Relaxed structures from a DFT study of a free-standing (011) film of 8 cation layers cut from polar orthorhombic (Pca21) Hf0.5Zr0.5O2; polar axis c, Hf and Zr in alternate planes, with 3 NH3 taken up on each face per 37 Å² cell

They can include metastable forms, forms that only their symmetry keeps from distorting, and reference structures, such as a clean host or a free molecule. Many lattices were held, and may come from another functional. Learned potentials proposed many of the starting structures, and made any amorphous part.

A film (18 H, 8 Hf, 6 N, 32 O and 8 Zr atoms), relaxed in r2SCAN+rVV10:
72
Lattice="5.2481 0 0 0.0182 7.1418 0 0 0 33.1" pbc="T T F"
H 3.273 1.478 7.011
H 1.958 0.94 7.825
N 2.637 1.697 7.77
H 4.777 3.311 8.038
H 4.648 0.05 8.143
H 1.174 3.189 8.085
H 0.399 4.67 8.337
N 0.362 3.659 8.503
H 3.141 1.679 8.663
O 5.262 6.663 8.682
H 3.702 5.23 9.775
H 2.895 3.871 9.99
O 4.127 1.664 10.421
O 1.477 1.71 10.483
N 3.533 4.503 10.473
Hf 0.222 0.107 10.625
Zr 0.218 3.345 10.865
O 0.913 5.279 10.888
Hf 2.877 1.626 12.121
O 4.05 6.863 12.072
O 1.423 0.089 12.412
Zr 2.484 5.369 12.374
O 1.733 3.348 12.52
O 4.433 2.934 12.582
O 3.798 5.116 13.99
O 3.323 1.088 14.138
O 1.197 5.35 14.12
Zr 5.096 7.02 14.103
Hf 0.151 3.553 14.291
O 0.726 1.589 14.626
O 4.104 3.334 15.81
O 1.499 3.587 15.93
Hf 2.804 5.196 15.892
Zr 2.494 1.713 15.962
O 4.502 6.498 16
O 1.849 6.893 16.379
O 3.775 1.54 17.586
O 1.173 1.787 17.717
Zr 5.092 3.396 17.806
O 3.331 4.652 17.793
Hf 0.132 7.136 17.779
O 0.713 5.164 18.17
O 4.011 6.897 19.314
O 1.353 0.05 19.538
Hf 2.752 1.619 19.511
Zr 2.422 5.336 19.533
O 4.496 2.794 19.667
O 1.784 3.333 19.952
O 3.864 5.039 21.006
O 1.262 5.397 21.346
Zr 5.039 6.999 21.258
O 3.258 1.001 21.411
Hf 0.14 3.534 21.489
O 0.7 1.552 21.903
O 3.881 3.266 22.865
Hf 2.845 5.115 22.857
O 1.399 3.656 23.135
O 4.575 6.234 23.081
Zr 2.376 1.84 23.255
H 0.925 6.641 23.684
O 1.895 6.825 23.705
H 4.281 0.157 24.356
N 4.044 1.086 24.743
H 4.924 1.607 24.796
N 3.285 4.723 25.125
H 4.295 4.634 25.181
N 1.602 2.248 25.282
H 0.912 2.976 25.428
H 2.844 3.832 25.417
H 3.669 1.006 25.679
H 2.987 5.474 25.737
H 1.581 1.632 26.089

A film (18 H, 8 Hf, 6 N, 32 O and 8 Zr atoms), relaxed in r2SCAN+rVV10:
72
Lattice="5.2481 0 0 0.0182 7.1418 0 0 0 33.1" pbc="T T F"
H 2.775 1.439 6.986
H 1.886 0.346 7.819
N 2.793 0.812 7.783
H 4.836 3.227 8.049
H 1.206 3.407 8.119
H 4.438 7.049 8.225
H 0.223 4.731 8.4
N 0.333 3.714 8.536
H 2.856 1.366 8.639
O 5.175 6.624 8.718
H 3.659 5.223 9.807
H 2.862 3.852 10.045
O 1.455 1.712 10.482
O 4.103 1.673 10.453
N 3.507 4.493 10.505
Hf 0.185 0.104 10.625
Zr 0.19 3.337 10.907
O 0.887 5.273 10.922
Hf 2.849 1.622 12.143
O 4.018 6.859 12.084
O 1.389 0.096 12.427
Zr 2.455 5.374 12.4
O 1.706 3.341 12.547
O 4.407 2.925 12.62
O 3.778 5.115 14.012
O 1.178 5.353 14.145
Zr 5.07 7.02 14.119
O 3.294 1.076 14.161
Hf 0.131 3.553 14.322
O 0.7 1.585 14.659
O 4.083 3.332 15.837
Hf 2.788 5.195 15.918
Zr 2.472 1.709 15.989
O 1.481 3.587 15.955
O 4.486 6.495 16.022
O 1.834 6.889 16.414
O 3.755 1.538 17.612
O 1.153 1.785 17.743
Zr 5.072 3.394 17.837
O 3.31 4.649 17.82
Hf 0.112 7.133 17.803
O 0.691 5.162 18.2
O 3.99 6.895 19.34
Hf 2.731 1.616 19.536
O 1.331 0.048 19.565
Zr 2.401 5.334 19.56
O 4.474 2.79 19.695
O 1.761 3.331 19.977
O 3.844 5.035 21.033
Zr 5.019 6.996 21.282
O 3.237 0.997 21.437
O 1.243 5.394 21.373
Hf 0.119 3.531 21.517
O 0.679 1.548 21.928
O 3.861 3.263 22.892
Hf 2.825 5.112 22.884
O 4.554 6.231 23.107
O 1.38 3.652 23.16
Zr 2.356 1.836 23.28
H 0.904 6.638 23.71
O 1.873 6.822 23.733
H 4.26 0.153 24.382
N 4.022 1.082 24.768
H 4.903 1.603 24.822
H 4.271 4.632 25.211
N 3.262 4.72 25.152
N 1.581 2.245 25.307
H 2.821 3.829 25.443
H 0.89 2.973 25.451
H 3.647 1.002 25.704
H 2.961 5.471 25.762
H 1.558 1.629 26.114

A film (18 H, 8 Hf, 6 N, 32 O and 8 Zr atoms), relaxed in r2SCAN+rVV10:
72
Lattice="5.2481 0 0 0.0182 7.1418 0 0 0 33" pbc="T T F"
H 3.095 1.599 6.978
H 4.743 0.184 7.828
N 2.558 1.958 7.761
H 1.761 1.329 7.876
H 0.849 6.382 7.885
H 4.552 3.202 8.013
H 0.953 3.352 8.008
H 5.214 4.679 8.335
N 0.118 6.8 8.449
N 0.088 3.667 8.459
H 3.095 1.813 8.624
H 3.047 4.549 9.786
O 4.093 1.639 10.348
O 1.422 1.717 10.432
Hf 0.192 0.07 10.527
O 3.58 4.541 10.585
O 1.003 5.248 10.719
Zr 0.183 3.329 10.798
Hf 2.846 1.627 12.038
O 4.039 6.865 12.022
O 1.397 0.065 12.309
Zr 2.464 5.363 12.315
O 4.401 2.937 12.511
O 1.686 3.345 12.467
O 3.783 5.106 13.922
O 1.181 5.356 14.045
Zr 5.068 7.023 14.02
O 3.289 1.088 14.062
Hf 0.136 3.55 14.219
O 0.702 1.582 14.551
O 4.09 3.328 15.744
Hf 2.79 5.192 15.826
Zr 2.476 1.706 15.891
O 1.486 3.583 15.852
O 4.479 6.502 15.924
O 1.831 6.887 16.315
O 3.753 1.536 17.518
O 1.151 1.783 17.644
Zr 5.073 3.391 17.738
O 3.312 4.649 17.725
Hf 0.111 7.131 17.706
O 0.693 5.16 18.098
O 3.99 6.893 19.245
Hf 2.731 1.615 19.441
O 1.331 0.046 19.468
Zr 2.4 5.334 19.464
O 4.474 2.789 19.599
O 1.76 3.33 19.88
O 3.843 5.034 20.938
Zr 5.018 6.995 21.189
O 3.236 0.996 21.342
O 1.242 5.392 21.277
Hf 0.119 3.53 21.42
O 0.679 1.548 21.834
O 3.86 3.262 22.796
Hf 2.824 5.111 22.788
O 4.554 6.23 23.012
O 1.378 3.651 23.066
Zr 2.354 1.835 23.187
H 0.903 6.637 23.615
O 1.873 6.821 23.636
H 4.259 0.152 24.287
N 4.022 1.081 24.675
H 4.902 1.602 24.73
H 4.274 4.628 25.111
N 3.265 4.718 25.056
N 1.581 2.244 25.214
H 2.823 3.828 25.348
H 0.89 2.972 25.359
H 3.647 0.998 25.611
H 2.967 5.469 25.668
H 1.559 1.629 26.022

A film (18 H, 8 Hf, 6 N, 32 O and 8 Zr atoms), relaxed in r2SCAN+rVV10:
72
Lattice="5.2481 0 0 0.0182 7.1418 0 0 0 34.1" pbc="T T F"
H 4.087 1.318 6.977
N 3.459 1.589 7.726
H 2.766 0.848 7.826
H 0.401 3.242 7.863
H 2.041 3.082 7.964
H 0.221 0.072 8.179
H 1.284 4.575 8.216
N 1.225 3.563 8.363
H 3.965 1.598 8.615
O 0.821 6.627 8.671
H 4.66 5.301 9.497
H 3.689 4.043 9.665
N 4.401 4.572 10.167
O 2.26 1.597 10.39
O 4.95 1.562 10.437
Zr 0.996 3.278 10.721
O 1.789 5.172 10.719
Hf 1.094 7.114 10.655
Hf 3.637 1.562 12.002
Zr 3.377 5.126 12.147
O 4.992 6.771 12.18
O 2.468 3.256 12.275
O 2.457 7.024 12.291
O 5.018 3.297 12.374
O 4.135 1.463 14.044
O 1.578 5.088 14.047
O 4.227 5.106 14.092
O 1.416 1.549 14.223
Hf 0.473 3.349 14.317
Zr 0.48 6.873 14.251
Zr 2.957 1.522 15.715
Hf 3.019 5.097 15.728
O 1.97 6.844 15.845
O 4.509 3.312 15.946
O 1.946 3.358 15.894
O 4.55 6.858 15.951
O 3.66 1.512 17.718
O 3.623 5.097 17.726
O 1.002 1.498 17.768
O 0.92 5.122 17.82
Hf 5.176 6.909 17.94
Zr 5.187 3.288 17.965
Hf 2.474 1.508 19.389
Zr 2.411 5.111 19.365
O 1.464 3.285 19.482
O 3.997 3.243 19.64
O 1.372 6.916 19.591
O 3.97 6.921 19.58
O 3.135 5.144 21.323
O 3.084 1.416 21.444
O 0.452 5.051 21.379
O 0.368 1.616 21.48
Zr 4.712 6.897 21.564
Hf 4.5 3.344 21.687
Hf 1.877 5.058 22.93
Zr 1.81 1.7 23.064
O 0.964 6.902 23.11
O 3.165 3.368 23.203
O 0.648 3.402 23.261
O 3.571 6.531 23.368
H 4.134 6.539 24.153
N 2.046 1.506 25.221
N 1.717 5.021 25.274
H 1.475 4.059 25.506
H 0.949 5.63 25.576
H 2.018 0.637 25.739
H 2.619 2.158 25.747
H 3.865 0.499 25.78
H 2.564 5.278 25.771
H 0.203 0.734 25.889
N 4.721 0.047 26.11
H 4.652 0.017 27.123
